Relaxed crystal structures

Pt3Te2 (P-3m1), relaxed in r2SCAN:
{"group": "P-3m1", "cell": {"a": 4.014, "c": 8.57}, "sites": [["Pt", "1a", 0, 0, 0], ["Pt", "2d", "1/3", "2/3", 0.1586], ["Te", "2d", "1/3", "2/3", 0.7058]]}
